Relaxed structures: P-3m1 HfS2(0001) on P63/mmc YCuO2(11-20)

6 cells of HfS2(0001) on 1 of YCuO2(11-20), with [1-100] along [1-100]; the film is strained by +4.2% and −3.1% in the plane and +0.0% along its normal. The learned potential PET-MAD placed the film on the substrate, for up to three pairs of terminations. DFT then relaxed up to 6 Å on each side of the interface, with the rest of the substrate held and the rest of the film rigid, and the same atoms of each slab alone.

The interface (22 Cu, 24 Hf, 44 O, 48 S and 22 Y atoms), relaxed in r2SCAN+rVV10:
160
Lattice="6.0948 0 0 0 11.3472 0 0 0 53.76" pbc="T T F"
O 4.213 1.042 6.707
O 4.219 4.618 6.717
O 1.883 6.714 6.709
O 1.874 10.29 6.72
Cu 4.247 2.83 6.812
Y 6.092 5.678 6.773
Cu 1.859 8.502 6.816
Y 6.092 11.343 6.776
Y 3.046 0 8.275
Y 3.046 5.668 8.276
O 0.992 1.038 8.373
Cu 0.941 2.838 8.414
O 0.99 4.637 8.373
O 5.099 6.71 8.374
Cu 5.145 8.509 8.418
O 5.1 10.308 8.378
O 4.061 1.022 10.121
Cu 4.072 2.836 10.107
O 4.062 4.65 10.124
O 2.033 6.694 10.121
Cu 2.027 8.509 10.105
O 2.033 10.323 10.123
Y 0 0.001 10.167
Y 6.094 5.674 10.167
Y 3.047 0 11.884
O 1.016 1.024 11.884
Cu 1.016 2.837 11.884
O 1.016 4.649 11.884
Y 3.047 5.674 11.884
O 5.079 6.698 11.884
Cu 5.079 8.51 11.884
O 5.079 10.323 11.884
Y 0 0 13.644
O 4.063 1.024 13.644
Cu 4.063 2.837 13.644
O 4.063 4.649 13.644
Y 0 5.674 13.644
O 2.032 6.698 13.644
Cu 2.032 8.51 13.644
O 2.032 10.323 13.644
Y 3.047 0 15.403
O 1.016 1.024 15.403
Cu 1.016 2.837 15.403
O 1.016 4.649 15.403
Y 3.047 5.674 15.403
O 5.079 6.698 15.403
Cu 5.079 8.51 15.403
O 5.079 10.323 15.403
Y 0 0 17.163
O 4.063 1.024 17.163
Cu 4.063 2.837 17.163
O 4.063 4.649 17.163
Y 0 5.674 17.163
O 2.032 6.698 17.163
Cu 2.032 8.51 17.163
O 2.032 10.323 17.163
Y 3.047 0 18.922
O 1.016 1.024 18.922
Cu 1.016 2.837 18.922
O 1.016 4.649 18.922
Y 3.047 5.674 18.922
O 5.079 6.698 18.922
Cu 5.079 8.51 18.922
O 5.079 10.323 18.922
O 4.069 1.026 20.666
Cu 4.087 2.834 20.693
O 4.07 4.642 20.663
Y 0.001 5.674 20.666
O 2.03 6.701 20.668
Cu 2.014 8.507 20.706
O 2.029 10.314 20.664
Y 0.001 11.344 20.666
O 0.995 1.04 22.44
Cu 0.94 2.831 22.412
O 0.994 4.622 22.436
O 5.108 6.712 22.447
Cu 5.165 8.505 22.417
O 5.109 10.298 22.443
Y 3.05 5.665 22.499
Y 3.05 11.34 22.499
O 4.215 1.052 24.001
Cu 4.253 2.828 24.045
O 4.217 4.602 23.998
O 1.876 6.726 23.999
Cu 1.841 8.501 24.024
O 1.874 10.276 23.995
Y 0.003 0.003 24.1
Y 0.003 5.655 24.1
S 1.542 0.957 26.57
S 4.598 2.825 26.607
S 1.541 4.693 26.57
S 4.626 6.615 26.574
S 1.568 8.499 26.569
S 4.626 10.382 26.573
Hf 2.562 2.825 28.046
Hf 2.537 6.637 28.001
Hf 5.637 8.499 28.049
Hf 2.538 10.361 28.002
Hf 5.58 0.967 28.068
Hf 5.58 4.684 28.068
S 3.489 0.906 29.443
S 3.489 4.745 29.443
S 3.539 8.499 29.434
S 0.49 2.825 29.488
S 0.481 6.59 29.451
S 0.481 10.408 29.451
S 1.406 0.934 32.447
S 4.454 2.825 32.447
S 1.406 4.716 32.447
S 4.454 6.607 32.447
S 1.406 8.498 32.447
S 4.454 10.39 32.447
Hf 5.439 0.935 33.876
Hf 2.392 2.826 33.876
Hf 5.439 4.717 33.876
Hf 2.392 6.608 33.876
Hf 5.439 8.5 33.876
Hf 2.392 10.391 33.876
S 3.372 0.934 35.304
S 0.324 2.826 35.304
S 3.372 4.717 35.304
S 0.324 6.608 35.304
S 3.372 8.499 35.304
S 0.324 10.39 35.304
S 1.406 0.934 38.335
S 4.454 2.825 38.335
S 1.406 4.716 38.335
S 4.454 6.607 38.335
S 1.406 8.498 38.335
S 4.454 10.39 38.335
Hf 5.439 0.935 39.763
Hf 2.392 2.826 39.763
Hf 5.439 4.717 39.763
Hf 2.392 6.608 39.763
Hf 5.439 8.5 39.763
Hf 2.392 10.391 39.763
S 3.372 0.934 41.191
S 0.324 2.826 41.191
S 3.372 4.717 41.191
S 0.324 6.608 41.191
S 3.372 8.499 41.191
S 0.324 10.39 41.191
S 1.273 0.928 44.201
S 4.32 2.819 44.201
S 1.273 4.711 44.201
S 4.32 6.602 44.201
S 1.273 8.493 44.201
S 4.32 10.384 44.201
Hf 5.304 0.924 45.626
Hf 2.256 2.815 45.626
Hf 5.304 4.707 45.626
Hf 2.256 6.598 45.626
Hf 5.304 8.489 45.626
Hf 2.256 10.38 45.626
S 3.237 0.93 47.054
S 0.19 2.821 47.054
S 3.237 4.713 47.054
S 0.19 6.604 47.054
S 3.237 8.495 47.054
S 0.19 10.386 47.054

The strained slab of P-3m1 HfS2(0001) alone (24 Hf and 48 S atoms), relaxed in r2SCAN+rVV10:
72
Lattice="6.0948 0 0 0 11.3472 0 0 0 33.6" pbc="T T F"
S 1.594 0.932 6.57
S 4.643 2.822 6.571
S 1.595 4.713 6.571
S 4.643 6.605 6.571
S 1.594 8.495 6.572
S 4.643 10.387 6.571
Hf 5.624 0.931 7.999
Hf 2.577 2.82 7.998
Hf 5.624 4.714 7.996
Hf 2.578 6.602 7.998
Hf 5.625 8.496 8
Hf 2.577 10.385 7.995
S 3.558 0.931 9.423
S 0.51 2.824 9.423
S 3.558 4.715 9.422
S 0.511 6.606 9.422
S 3.557 8.498 9.421
S 0.511 10.389 9.423
S 1.43 0.925 12.423
S 4.478 2.816 12.423
S 1.43 4.707 12.423
S 4.478 6.598 12.423
S 1.43 8.49 12.423
S 4.478 10.381 12.423
Hf 5.463 0.926 13.851
Hf 2.416 2.817 13.851
Hf 5.463 4.708 13.851
Hf 2.416 6.6 13.851
Hf 5.463 8.491 13.851
Hf 2.416 10.382 13.851
S 3.396 0.926 15.279
S 0.348 2.817 15.279
S 3.396 4.708 15.279
S 0.348 6.599 15.279
S 3.396 8.491 15.279
S 0.348 10.382 15.279
S 1.43 0.925 18.31
S 4.478 2.816 18.31
S 1.43 4.707 18.31
S 4.478 6.598 18.31
S 1.43 8.49 18.31
S 4.478 10.381 18.31
Hf 5.463 0.926 19.738
Hf 2.416 2.817 19.738
Hf 5.463 4.708 19.738
Hf 2.416 6.6 19.738
Hf 5.463 8.491 19.738
Hf 2.416 10.382 19.738
S 3.396 0.926 21.167
S 0.348 2.817 21.167
S 3.396 4.708 21.167
S 0.348 6.599 21.167
S 3.396 8.491 21.167
S 0.348 10.382 21.167
S 1.296 0.919 24.176
S 4.344 2.811 24.176
S 1.296 4.702 24.176
S 4.344 6.593 24.176
S 1.296 8.484 24.176
S 4.344 10.375 24.176
Hf 5.328 0.915 25.602
Hf 2.28 2.807 25.602
Hf 5.328 4.698 25.602
Hf 2.28 6.589 25.602
Hf 5.328 8.48 25.602
Hf 2.28 10.371 25.602
S 3.261 0.921 27.03
S 0.214 2.813 27.03
S 3.261 4.704 27.03
S 0.214 6.595 27.03
S 3.261 8.486 27.03
S 0.214 10.377 27.03
